Relaxed surfaces of BiGaTeO6 (P312)

Miller indices refer to the conventional cell with roughly a = 5.2 Å, c = 5.0 Å. A slab's termination, or an adsorbate's site, needn't be the most stable one. Unless it was free, the lattice is the bulk crystal's, which may come from another functional.

A (0001) slab (6 Bi, 6 Ga, 36 O and 6 Te atoms), relaxed in r2SCAN:
54
Lattice="5.1629 0 0 0 8.9424 0 0 0 29.4924" pbc="T T F"
Bi 0.007 8.898 7.62
O 1.846 0.007 8.636
O 4.168 1.523 8.623
O 1.588 2.657 8.588
O 1.53 6.286 8.624
O 4.521 4.528 8.673
O 4.216 7.375 8.685
Te 2.518 1.528 9.75
Ga 0.018 3.037 9.652
Te 0.035 5.922 9.708
Ga 2.534 7.403 9.796
O 3.525 2.804 10.736
O 3.194 0.042 10.755
O 0.941 1.637 10.831
O 0.731 4.502 10.836
O 3.586 6.121 10.791
O 0.889 7.266 10.87
Bi 2.578 4.487 12.222
Bi 0.002 8.929 12.26
O 1.899 0.025 13.64
O 4.153 1.66 13.653
O 1.634 2.803 13.666
O 4.509 4.512 13.7
O 1.621 6.093 13.687
O 4.253 7.264 13.678
Te 2.564 1.491 14.728
Ga 5.147 2.98 14.744
Ga 2.598 7.451 14.748
Te 0.018 5.962 14.764
O 3.235 0.041 15.792
O 0.96 1.621 15.806
O 3.491 2.793 15.814
O 3.592 6.131 15.839
O 0.948 7.274 15.826
O 0.683 4.497 15.852
Bi 2.579 4.458 17.232
Bi 0.003 0.015 17.271
O 1.693 2.795 18.622
O 1.85 0.031 18.656
O 4.158 1.65 18.701
O 4.551 4.513 18.738
O 1.641 6.108 18.661
O 4.219 7.275 18.757
Ga 0.047 2.932 19.697
Te 0.063 5.999 19.743
Te 2.546 1.451 19.784
Ga 2.563 7.509 19.841
O 3.223 0.057 20.819
O 3.529 2.904 20.807
O 1.051 1.815 20.868
O 0.736 4.478 20.857
O 3.577 5.994 20.869
O 0.994 7.128 20.905
Bi 2.574 4.427 21.872

A (0001) slab (3 Bi, 3 Ga, 18 O and 3 Te atoms), relaxed in r2SCAN with the first 9 atoms held:
27
Lattice="5.1629 0 0 -2.5814 4.4712 0 0 0 28.062" pbc="T T F"
Bi 0 0 12.241
O 1.912 0.033 13.671
O 4.178 1.64 13.671
O 1.654 2.799 13.671
Te 2.581 1.49 14.746
Ga 0 2.981 14.746
O 3.251 0.033 15.821
O 0.985 1.64 15.821
O 3.509 2.799 15.821
Bi 0 0 7.35
O -0.77 1.597 8.403
O 1.583 3.006 8.403
O -0.813 4.339 8.403
Ga 0 2.981 9.605
Te 2.581 1.49 9.717
O 0.938 1.67 10.719
O -1.604 2.824 10.719
O 0.666 4.448 10.719
Bi 0 0 17.387
O 1.892 0.034 18.447
O 4.187 1.622 18.447
O 1.665 2.815 18.447
Te 2.581 1.49 19.666
Ga 0 2.981 19.745
O 3.287 0.029 20.56
O 0.963 1.61 20.56
O 3.494 2.832 20.56

A (10-10) slab (3 Bi, 3 Ga, 18 O and 3 Te atoms), relaxed in r2SCAN with the first 9 atoms held:
27
Lattice="5.0108 0 0 0 5.1629 0 0 0 26.3832" pbc="T T F"
Ga 2.505 2.581 11.701
O 1.43 0.928 11.883
O 3.58 4.235 11.883
O 3.58 1.597 13.042
O 1.43 3.566 13.042
Te 2.505 0 13.192
O 1.43 0.669 14.649
O 3.58 4.494 14.649
Bi 0 2.581 14.682
O 3.44 1.546 7.335
O 1.571 3.617 7.335
Ga 2.505 0 7.573
O 1.312 1.043 8.625
O 3.699 4.12 8.625
Te 2.505 2.581 8.667
O 3.54 1.864 10.151
O 1.471 3.299 10.151
Bi 0 0 10.262
Ga 2.505 0 16.162
O 3.505 1.664 16.34
O 1.505 3.499 16.34
O 1.345 0.952 17.508
O 3.666 4.211 17.508
Te 2.505 2.581 17.753
Bi 0 0 18.927
O 3.61 1.78 19.025
O 1.401 3.383 19.025

A (11-22) slab (6 Bi, 6 Ga, 36 O and 6 Te atoms), relaxed in r2SCAN:
54
Lattice="7.1947 0 0 0 8.9424 0 0 0 24.0602" pbc="T T F"
O 6.572 8.931 6.946
O 1.54 2.677 7.321
O 5.873 6.349 7.439
O 5.878 2.546 7.455
O 1.661 6.224 7.65
Te 0.221 1.488 7.735
Ga 0.289 7.401 7.729
Bi 3.699 0.005 7.773
O 1.571 0.039 8.078
O 4.195 4.563 8.913
Bi 1.816 4.662 9.011
O 3.977 1.522 9.244
Ga 5.401 3.014 9.244
Te 5.444 6.006 9.226
O 3.991 7.387 9.194
O 6.654 4.536 9.531
O 6.961 1.592 9.556
O 6.83 7.358 9.563
O 2.361 8.936 10.908
O 2.2 2.71 11.023
O 2.082 6.103 10.956
O 4.999 6.106 11.098
Te 3.588 1.448 11.206
O 5.002 2.768 11.153
Ga 3.575 7.428 11.173
Bi 0.004 8.917 11.255
O 4.83 0.008 11.458
O 0.512 4.479 12.602
Bi 5.339 4.446 12.805
Ga 1.767 2.956 12.887
Te 1.754 5.92 12.854
O 0.34 7.239 12.907
O 0.344 1.635 12.962
O 3.143 7.181 13.037
O 3.261 1.631 13.104
O 2.981 4.465 13.152
O 5.882 0.064 14.529
O 5.707 2.887 14.497
O 5.576 6.063 14.504
Te 7.093 1.535 14.834
O 1.365 5.993 14.817
Ga 7.136 7.486 14.816
O 1.352 2.916 14.866
Bi 3.526 0.191 15.049
O 1.147 0.092 15.147
O 3.772 4.51 15.982
Ga 5.053 2.93 16.332
Bi 1.643 4.476 16.287
Te 5.121 5.959 16.325
O 3.681 1.753 16.41
O 6.664 1.878 16.621
O 6.659 7.017 16.605
O 3.802 7.148 16.739
O 5.965 4.46 17.114

A (2-1-12) slab (6 Bi, 6 Ga, 36 O and 6 Te atoms), relaxed in r2SCAN:
54
Lattice="7.1947 0 0 0 8.9424 0 0 0 25.9241" pbc="T T F"
O 5.249 4.487 7.42
O 0.095 2.802 8.179
O 0.213 6.138 8.355
Bi 1.588 4.627 8.538
Te 5.516 3.08 8.649
O 3.657 2.715 8.674
Ga 5.602 5.893 8.673
O 3.537 6.082 8.886
O 3.142 8.862 9.007
O 5.544 1.582 9.874
O 5.466 7.383 9.858
O 5.729 4.416 9.97
Ga 3.547 1.428 10.111
Te 3.544 7.47 10.192
Bi 0.024 8.898 10.335
O 1.62 1.671 10.622
O 1.668 7.296 10.687
O 1.498 4.473 10.832
O 3.891 8.925 11.428
O 3.613 2.831 11.657
O 3.685 6.201 11.698
Te 1.744 2.96 12.032
Ga 1.765 5.99 12.103
Bi 5.245 4.504 12.223
O 7.051 2.855 12.376
O 7.002 6.129 12.478
O 6.82 8.9 12.572
O 1.83 1.658 13.447
O 2.012 4.429 13.352
O 1.781 7.326 13.548
Bi 3.587 0.033 13.701
Ga 7.067 1.519 13.821
Te 7.088 7.431 13.892
O 5.147 1.729 14.226
O 5.219 7.303 14.267
O 4.941 4.454 14.496
O 0.139 0.002 15.092
O 7.164 2.825 15.237
O 0.018 6.142 15.302
Bi 1.614 4.427 15.59
Te 5.288 2.999 15.732
Ga 5.285 5.899 15.813
O 3.104 8.887 15.954
O 3.366 2.912 16.066
O 3.288 6.054 16.05
O 5.69 4.39 16.917
O 5.295 1.611 17.039
O 5.175 7.186 17.25
Ga 3.23 1.422 17.251
Te 3.316 7.552 17.275
Bi 0.049 0.156 17.386
O 1.425 1.667 17.569
O 1.543 7.273 17.745
O 3.583 0.016 18.504
